Relaxed structures from a DFT study of these cases:
- MoF6 adsorbed on a full inhibitor layer of acetic acid (bound by AcOH → C2H3O2* + ½ H2; 7.4 per nm²) on bare W(110)
- the reaction [C2H3O2]* + MoF6 → F* + [C2H3O2]MoF5* at a full inhibitor layer of acetic acid (bound by AcOH → C2H3O2* + ½ H2; 7.4 per nm²) on bare W(110)
- the reaction MoF6 → MoF5* + F* at a full inhibitor layer of acetic acid (bound by AcOH → C2H3O2* + ½ H2; 7.4 per nm²) on bare W(110)
- MoF6 adsorbed on a full inhibitor layer of acetic acid (bound by AcOH → C2H3O2* + ½ H2; 7.4 per nm²), less one molecule per cell, on bare W(110)
- the reaction MoF6 → MoF5* + F* at a full inhibitor layer of acetic acid (bound by AcOH → C2H3O2* + ½ H2; 7.4 per nm²), less one molecule per cell, on bare W(110)
- the reaction [C2H3O2]* + MoF6 → F* + [C2H3O2]MoF5* at a full inhibitor layer of acetic acid (bound by AcOH → C2H3O2* + ½ H2; 7.4 per nm²), less one molecule per cell, on bare W(110)

They can include metastable forms and reference structures, such as a clean host or a free molecule. Learned potentials proposed many of the starting structures, and made any amorphous part.

A slab (C20H30O20W84), relaxed in r2SCAN+rVV10 with the first 42 atoms held:
154
Lattice="12.9382 0 0 -5.9863 11.47 0 0 0 25" pbc="T T F"
W 3.862 0.273 6
W 11.586 0.819 6
W 6.373 1.365 6
W 1.159 1.912 6
W 8.883 2.458 6
W 3.669 3.004 6
W -1.545 3.55 6
W 6.179 4.096 6
W 0.965 4.643 6
W 8.69 5.189 6
W 3.476 5.735 6
W -1.738 6.281 6
W 5.986 6.827 6
W 0.772 7.374 6
W 8.497 7.92 6
W 3.283 8.466 6
W -1.931 9.012 6
W 5.793 9.558 6
W 0.579 10.104 6
W -4.635 10.651 6
W 3.09 11.197 6
W 0 0 8.235
W 7.724 0.546 8.235
W 2.51 1.092 8.235
W 10.235 1.639 8.235
W 5.021 2.185 8.235
W -0.193 2.731 8.235
W 7.531 3.277 8.235
W 2.317 3.823 8.235
W 10.042 4.37 8.235
W 4.828 4.916 8.235
W -0.386 5.462 8.235
W 7.338 6.008 8.235
W 2.124 6.554 8.235
W -3.09 7.101 8.235
W 4.635 7.647 8.235
W -0.579 8.193 8.235
W 7.145 8.739 8.235
W 1.931 9.285 8.235
W -3.283 9.832 8.235
W 4.441 10.378 8.235
W -0.772 10.924 8.235
W 3.858 0.273 10.468
W 11.591 0.817 10.47
W 6.375 1.365 10.484
W 1.157 1.919 10.471
W 8.887 2.456 10.466
W 3.671 3.005 10.458
W -1.552 3.547 10.468
W 6.18 4.088 10.467
W 0.968 4.638 10.468
W 8.683 5.189 10.462
W 3.478 5.734 10.467
W -1.736 6.283 10.464
W 5.973 6.812 10.451
W 0.772 7.371 10.48
W 8.494 7.923 10.457
W 3.277 8.465 10.464
W -1.929 9.014 10.454
W 5.798 9.562 10.464
W 0.578 10.109 10.465
W -4.62 10.672 10.454
W 3.093 11.194 10.458
W 7.153 8.75 12.535
W 12.93 0 12.68
W 7.736 0.534 12.686
W 2.529 1.08 12.678
W 10.219 1.646 12.677
W 5.013 2.199 12.688
W -0.179 2.723 12.68
W 7.511 3.293 12.673
W 2.316 3.836 12.688
W 10.034 4.358 12.673
W 4.811 4.935 12.677
W -0.415 5.468 12.665
W 7.344 6.013 12.657
W 2.116 6.55 12.673
W -3.109 7.113 12.653
W 4.675 7.653 12.663
W -0.59 8.193 12.682
W 1.958 9.268 12.667
W -3.293 9.831 12.685
W 4.449 10.368 12.683
W -0.756 10.901 12.663
O 7.3 3.226 14.745
O 4.885 5.224 14.749
O -0.474 5.682 14.739
O -3.296 7.011 14.732
O 1.97 9.03 14.74
O -0.553 10.966 14.729
O 7.5 0.337 14.774
O 2.519 0.822 14.757
O 10.24 1.897 14.753
O 5.235 2.384 14.771
O 0.043 2.853 14.763
O 2.105 3.708 14.752
O 9.991 4.114 14.756
O 7.529 6.31 14.759
O 2.138 6.806 14.766
O 4.791 7.456 14.766
O -0.664 7.904 14.764
O -3.293 10.067 14.763
O 4.626 10.504 14.754
O 6.726 11.258 14.777
C 8.571 6.736 15.34
C -0.656 6.778 15.343
C 2.096 7.931 15.349
C 0.499 11.311 15.344
C 6.252 2.859 15.354
C 10.097 3.003 15.351
C 1.085 3.268 15.353
C 4.881 6.336 15.352
C 5.657 10.904 15.362
C -3.357 11.183 15.357
C 6.253 2.992 16.844
C 10.076 2.991 16.847
C 1.101 3.244 16.85
C 5.006 6.305 16.843
C -0.878 6.708 16.823
C 8.512 6.983 16.818
C 2.21 7.988 16.841
C 0.499 11.102 16.826
C 5.631 10.922 16.859
C -3.32 11.183 16.852
H -1.689 6.004 17.014
H 0.138 10.094 17.026
H 6.627 3.979 17.111
H 5.987 5.91 17.1
H 7.603 7.535 17.055
H -3.558 7.551 17.137
H 3.039 8.649 17.099
H 12.099 0.357 17.23
H 2.993 0.683 17.223
H 9.702 2.034 17.209
H 0.757 2.271 17.205
H 11.098 3.123 17.212
H 2.103 3.447 17.22
H 9.464 3.808 17.224
H 0.412 4.004 17.226
H -1.13 7.688 17.224
H 6.189 10.061 17.24
H -2.659 10.393 17.205
H 4.605 10.865 17.216
H -4.326 10.983 17.231
H 1.494 11.241 17.243
H 5.782 0.322 17.295
H 6.943 2.263 17.274
H 5.255 2.844 17.25
H 4.26 5.627 17.26
H 0.016 6.326 17.318
H 2.371 6.999 17.26
H 4.898 7.299 17.268
H 1.305 8.421 17.265
H 8.476 6.034 17.359

A slab (C20F6H30MoO20W84), relaxed in r2SCAN+rVV10 with the first 42 atoms held:
161
Lattice="12.9382 0 0 -5.9863 11.47 0 0 0 27.5" pbc="T T F"
W 3.862 0.273 6
W 11.586 0.819 6
W 6.373 1.365 6
W 1.159 1.912 6
W 8.883 2.458 6
W 3.669 3.004 6
W -1.545 3.55 6
W 6.179 4.096 6
W 0.965 4.643 6
W 8.69 5.189 6
W 3.476 5.735 6
W -1.738 6.281 6
W 5.986 6.827 6
W 0.772 7.374 6
W 8.497 7.92 6
W 3.283 8.466 6
W -1.931 9.012 6
W 5.793 9.558 6
W 0.579 10.104 6
W -4.635 10.651 6
W 3.09 11.197 6
W 0 0 8.235
W 7.724 0.546 8.235
W 2.51 1.092 8.235
W 10.235 1.639 8.235
W 5.021 2.185 8.235
W -0.193 2.731 8.235
W 7.531 3.277 8.235
W 2.317 3.823 8.235
W 10.042 4.37 8.235
W 4.828 4.916 8.235
W -0.386 5.462 8.235
W 7.338 6.008 8.235
W 2.124 6.554 8.235
W -3.09 7.101 8.235
W 4.635 7.647 8.235
W -0.579 8.193 8.235
W 7.145 8.739 8.235
W 1.931 9.285 8.235
W -3.283 9.832 8.235
W 4.441 10.378 8.235
W -0.772 10.924 8.235
W -1.929 9.009 10.448
W 3.856 0.274 10.462
W 11.587 0.814 10.464
W 6.372 1.364 10.481
W 1.157 1.919 10.465
W 8.886 2.455 10.46
W 3.67 3.005 10.453
W -1.551 3.549 10.461
W 6.179 4.088 10.462
W 0.97 4.638 10.464
W 8.687 5.192 10.457
W 3.48 5.734 10.463
W -1.73 6.28 10.459
W 5.986 6.838 10.466
W 0.773 7.37 10.477
W 8.496 7.92 10.461
W 3.28 8.47 10.46
W 5.794 9.565 10.466
W 0.577 10.109 10.462
W -4.633 10.646 10.47
W 3.087 11.196 10.452
W 12.916 0.021 12.666
W 7.731 0.534 12.687
W 2.529 1.091 12.67
W 10.214 1.643 12.666
W 5.01 2.196 12.685
W -0.183 2.737 12.671
W 7.515 3.279 12.663
W 2.317 3.838 12.689
W 10.04 4.359 12.662
W 4.808 4.923 12.67
W -0.409 5.467 12.669
W 7.36 5.994 12.65
W 2.114 6.549 12.67
W -3.099 7.107 12.657
W 4.672 7.656 12.655
W -0.595 8.188 12.678
W 7.158 8.748 12.739
W 1.961 9.271 12.661
W -3.279 9.827 12.672
W 4.442 10.372 12.689
W -0.756 10.901 12.658
O 2.507 0.83 14.727
O 10.243 1.894 14.727
O 0.031 2.878 14.738
O 7.304 3.203 14.724
O 2.098 3.706 14.744
O 9.999 4.107 14.738
O 4.894 5.207 14.726
O -0.472 5.691 14.728
O 7.567 6.117 14.717
O -3.32 6.975 14.712
O 4.758 7.429 14.727
O -0.677 7.907 14.749
F 7.188 8.758 14.656
O 1.971 9.033 14.721
O -3.254 10.087 14.717
O 4.671 10.503 14.729
O -0.553 10.969 14.713
O 6.709 11.396 14.732
O 7.498 0.329 14.761
O 5.234 2.386 14.753
O 2.131 6.813 14.755
C 6.252 2.858 15.342
C 10.109 2.997 15.337
C 1.069 3.284 15.346
C 4.876 6.322 15.331
C 8.57 6.606 15.321
C -0.661 6.785 15.341
C 2.099 7.938 15.342
C 5.69 10.949 15.34
C -3.342 11.191 15.332
C 0.496 11.308 15.338
C 6.245 3.007 16.827
C 10.088 2.96 16.829
C 1.067 3.257 16.838
C 5.002 6.31 16.817
C -0.869 6.718 16.818
C 8.494 6.789 16.795
C 2.227 8.006 16.828
C 5.684 10.913 16.828
C 0.49 11.104 16.817
C -3.291 11.184 16.819
H -1.637 5.972 17.026
H 7.661 7.463 17.001
H 0.113 10.102 17.022
H 6.652 3.982 17.09
H 5.979 5.913 17.083
H 3.064 8.662 17.073
H 12.357 0.174 17.247
H 3.045 0.675 17.192
H 0.901 2.234 17.182
H 9.365 2.212 17.159
H 11.068 2.642 17.19
H 5.24 2.895 17.226
H 2.014 3.625 17.228
H 0.246 3.871 17.211
H 9.84 3.932 17.247
H 4.253 5.643 17.246
H -3.527 7.219 17.183
H 4.913 7.308 17.233
H -1.171 7.682 17.22
H 6.008 9.922 17.157
H -2.656 10.375 17.17
H -4.292 11.008 17.221
H 4.674 11.079 17.2
H 1.484 11.234 17.239
H 5.776 0.329 17.282
H 6.903 2.26 17.274
H 8.285 5.846 17.302
H 0.047 6.383 17.306
H 2.384 7.021 17.257
H 1.331 8.451 17.257
F 6.555 8.41 18.9
F -3.193 8.816 19.038
F -5.081 10.608 19.504
Mo 8.098 8.735 19.878
F 8.329 6.84 20.045
F 7.972 8.987 21.679

A slab (C20F6H30MoO20W84), relaxed in r2SCAN+rVV10 with the first 42 atoms held:
161
Lattice="12.9382 0 0 -5.9863 11.47 0 0 0 27.5" pbc="T T F"
W 3.862 0.273 6
W 11.586 0.819 6
W 6.373 1.365 6
W 1.159 1.912 6
W 8.883 2.458 6
W 3.669 3.004 6
W -1.545 3.55 6
W 6.179 4.096 6
W 0.965 4.643 6
W 8.69 5.189 6
W 3.476 5.735 6
W -1.738 6.281 6
W 5.986 6.827 6
W 0.772 7.374 6
W 8.497 7.92 6
W 3.283 8.466 6
W -1.931 9.012 6
W 5.793 9.558 6
W 0.579 10.104 6
W -4.635 10.651 6
W 3.09 11.197 6
W 0 0 8.235
W 7.724 0.546 8.235
W 2.51 1.092 8.235
W 10.235 1.639 8.235
W 5.021 2.185 8.235
W -0.193 2.731 8.235
W 7.531 3.277 8.235
W 2.317 3.823 8.235
W 10.042 4.37 8.235
W 4.828 4.916 8.235
W -0.386 5.462 8.235
W 7.338 6.008 8.235
W 2.124 6.554 8.235
W -3.09 7.101 8.235
W 4.635 7.647 8.235
W -0.579 8.193 8.235
W 7.145 8.739 8.235
W 1.931 9.285 8.235
W -3.283 9.832 8.235
W 4.441 10.378 8.235
W -0.772 10.924 8.235
W -1.928 9.009 10.448
W 3.856 0.274 10.463
W 11.586 0.814 10.464
W 6.372 1.365 10.481
W 1.157 1.92 10.464
W 8.885 2.455 10.461
W 3.67 3.005 10.453
W -1.551 3.549 10.461
W 6.179 4.089 10.463
W 0.97 4.638 10.463
W 8.687 5.192 10.459
W 3.48 5.734 10.463
W -1.73 6.28 10.459
W 5.987 6.838 10.466
W 0.773 7.369 10.477
W 8.496 7.919 10.462
W 3.279 8.47 10.46
W 5.795 9.564 10.466
W 0.577 10.109 10.464
W -4.634 10.646 10.47
W 3.086 11.196 10.452
W 12.916 0.022 12.665
W 7.732 0.535 12.688
W 2.529 1.092 12.668
W 10.214 1.642 12.666
W 5.009 2.197 12.686
W -0.183 2.735 12.669
W 7.514 3.281 12.667
W 2.317 3.84 12.688
W 10.039 4.358 12.662
W 4.807 4.924 12.671
W -0.409 5.465 12.667
W 7.358 5.994 12.654
W 2.113 6.549 12.67
W -3.102 7.106 12.659
W 4.67 7.657 12.653
W -0.596 8.188 12.68
W 7.157 8.748 12.738
W 1.961 9.271 12.663
W -3.278 9.828 12.67
W 4.442 10.374 12.689
W -0.755 10.901 12.662
O 2.502 0.834 14.728
O 10.243 1.894 14.728
O 0.034 2.873 14.736
O 7.3 3.202 14.728
O 2.098 3.708 14.741
O 9.997 4.107 14.737
O 4.887 5.213 14.73
O -0.47 5.679 14.719
O 7.563 6.123 14.726
O -3.325 6.982 14.71
O 4.754 7.435 14.726
O -0.679 7.893 14.749
F 7.182 8.762 14.658
O 1.967 9.032 14.722
O -3.261 10.09 14.714
O 4.677 10.493 14.736
O -0.547 10.97 14.718
O 6.715 11.39 14.732
O 7.503 0.333 14.757
O 5.23 2.386 14.751
O 2.126 6.812 14.755
C 6.248 2.853 15.344
C 10.108 2.997 15.338
C 1.07 3.282 15.344
C 4.868 6.329 15.331
C 8.566 6.618 15.325
C -0.658 6.77 15.34
C 2.086 7.936 15.344
C 5.707 10.919 15.339
C -3.36 11.193 15.33
C 0.503 11.313 15.341
C 6.239 2.998 16.829
C 10.094 2.966 16.829
C 1.067 3.263 16.836
C 5 6.325 16.817
C -0.859 6.693 16.814
C 8.501 6.821 16.798
C 2.191 8.002 16.832
C 5.744 10.828 16.827
C 0.507 11.12 16.82
C -3.319 11.168 16.816
H -1.646 5.968 17.024
H 7.729 7.563 17.006
H 0.133 10.122 17.043
H 6.537 4.013 17.084
H 6.005 5.994 17.07
H 2.999 8.686 17.092
H 6.22 9.88 17.099
H -2.456 10.584 17.135
H 2.726 0.7 17.232
H 9.459 2.148 17.17
H 0.803 2.264 17.186
H 5.255 2.782 17.237
H 11.107 2.763 17.185
H 2.042 3.546 17.225
H 9.753 3.913 17.242
H 0.307 3.955 17.203
H -3.494 7.183 17.189
H 4.849 7.319 17.227
H -1.123 7.657 17.238
H -4.213 10.668 17.194
H 4.735 10.843 17.234
H 1.503 11.259 17.233
H 12.327 0.164 17.25
H 5.794 0.345 17.289
H 6.979 2.329 17.268
H 4.297 5.615 17.253
H 8.229 5.897 17.312
H 0.049 6.323 17.293
H 2.373 7.02 17.258
H 1.273 8.412 17.251
F -1.39 9.328 18.866
F -4.568 9.043 19.074
F -2.75 7.196 19.575
Mo -2.915 9.087 19.902
F -3.075 10.991 20.039
F -2.744 8.875 21.704

A slab (C20F6H30MoO20W84, net moment 1.7 μB), relaxed in r2SCAN+rVV10 with the first 42 atoms held:
161
Lattice="12.9382 0 0 -5.9863 11.47 0 0 0 27.5" pbc="T T F"
W 3.862 0.273 6
W 11.586 0.819 6
W 6.373 1.365 6
W 1.159 1.912 6
W 8.883 2.458 6
W 3.669 3.004 6
W -1.545 3.55 6
W 6.179 4.096 6
W 0.965 4.643 6
W 8.69 5.189 6
W 3.476 5.735 6
W -1.738 6.281 6
W 5.986 6.827 6
W 0.772 7.374 6
W 8.497 7.92 6
W 3.283 8.466 6
W -1.931 9.012 6
W 5.793 9.558 6
W 0.579 10.104 6
W -4.635 10.651 6
W 3.09 11.197 6
W 0 0 8.235
W 7.724 0.546 8.235
W 2.51 1.092 8.235
W 10.235 1.639 8.235
W 5.021 2.185 8.235
W -0.193 2.731 8.235
W 7.531 3.277 8.235
W 2.317 3.823 8.235
W 10.042 4.37 8.235
W 4.828 4.916 8.235
W -0.386 5.462 8.235
W 7.338 6.008 8.235
W 2.124 6.554 8.235
W -3.09 7.101 8.235
W 4.635 7.647 8.235
W -0.579 8.193 8.235
W 7.145 8.739 8.235
W 1.931 9.285 8.235
W -3.283 9.832 8.235
W 4.441 10.378 8.235
W -0.772 10.924 8.235
W -1.929 9.009 10.447
W 3.855 0.274 10.463
W 11.587 0.813 10.465
W 6.372 1.365 10.48
W 1.157 1.92 10.465
W 8.885 2.455 10.459
W 3.67 3.005 10.452
W -1.551 3.549 10.461
W 6.178 4.088 10.462
W 0.97 4.638 10.464
W 8.688 5.192 10.457
W 3.479 5.734 10.463
W -1.729 6.281 10.459
W 5.987 6.839 10.466
W 0.772 7.37 10.477
W 8.497 7.92 10.461
W 3.279 8.471 10.46
W 5.795 9.565 10.467
W 0.577 10.109 10.462
W -4.633 10.645 10.471
W 3.087 11.196 10.452
W 7.358 5.995 12.649
W 12.915 0.021 12.668
W 7.731 0.535 12.688
W 2.528 1.091 12.67
W 10.213 1.643 12.665
W 5.01 2.197 12.687
W -0.183 2.738 12.671
W 7.514 3.28 12.665
W 2.317 3.839 12.69
W 10.039 4.359 12.661
W 4.807 4.922 12.671
W -0.41 5.468 12.672
W 2.112 6.549 12.671
W -3.101 7.108 12.657
W 4.671 7.658 12.655
W -0.597 8.19 12.678
W 7.157 8.749 12.743
W 1.961 9.272 12.662
W -3.281 9.827 12.674
W 4.441 10.372 12.691
W -0.756 10.902 12.658
O 2.505 0.833 14.72
O 10.243 1.895 14.723
O 0.033 2.878 14.735
O 7.302 3.203 14.722
O 2.099 3.704 14.74
O 9.998 4.107 14.735
O 4.892 5.209 14.722
O -0.476 5.694 14.727
O 7.564 6.115 14.71
O -3.325 6.972 14.703
O 4.755 7.429 14.723
O -0.681 7.908 14.747
F 7.178 8.761 14.658
O 1.968 9.033 14.719
O -3.255 10.092 14.715
O 4.669 10.51 14.727
O -0.553 10.97 14.71
O 6.706 11.401 14.728
O 7.498 0.329 14.759
O 5.233 2.388 14.752
O 2.128 6.814 14.753
C 6.251 2.859 15.343
C 10.109 2.997 15.337
C 1.071 3.281 15.346
C 4.874 6.323 15.331
C 8.568 6.598 15.318
C -0.668 6.788 15.341
C 2.096 7.938 15.342
C 5.687 10.958 15.341
C -3.34 11.196 15.333
C 0.495 11.308 15.338
C 6.246 3.009 16.827
C 10.091 2.959 16.827
C 1.073 3.251 16.837
C 5.001 6.313 16.815
C -0.879 6.721 16.817
C 8.5 6.764 16.791
C 2.223 8.006 16.827
C 5.68 10.934 16.827
C 0.489 11.106 16.816
C -3.279 11.199 16.815
H -1.644 5.973 17.025
H 7.646 7.404 17.016
H 0.103 10.109 17.024
H 6.638 3.989 17.089
H 5.98 5.923 17.082
H 3.059 8.662 17.074
H 12.343 0.207 17.243
H 3.068 0.69 17.178
H 0.89 2.231 17.181
H 9.389 2.194 17.159
H 11.08 2.663 17.185
H 5.244 2.881 17.23
H 2.025 3.603 17.225
H 0.262 3.878 17.213
H 9.823 3.924 17.248
H 4.257 5.641 17.245
H -3.535 7.219 17.18
H 4.91 7.31 17.232
H -1.186 7.683 17.221
H 6.023 9.953 17.167
H -2.654 10.385 17.173
H -4.277 11.036 17.232
H 4.668 11.084 17.198
H 1.484 11.229 17.238
H 5.781 0.337 17.281
H 6.917 2.273 17.272
H 8.326 5.81 17.293
H 0.038 6.389 17.307
H 2.379 7.021 17.257
H 1.326 8.451 17.256
F 6.549 8.434 18.785
F -3.169 8.823 18.938
F -5.07 10.645 19.389
Mo 8.105 8.748 19.773
F 8.328 6.831 19.927
F 7.989 9.005 21.583
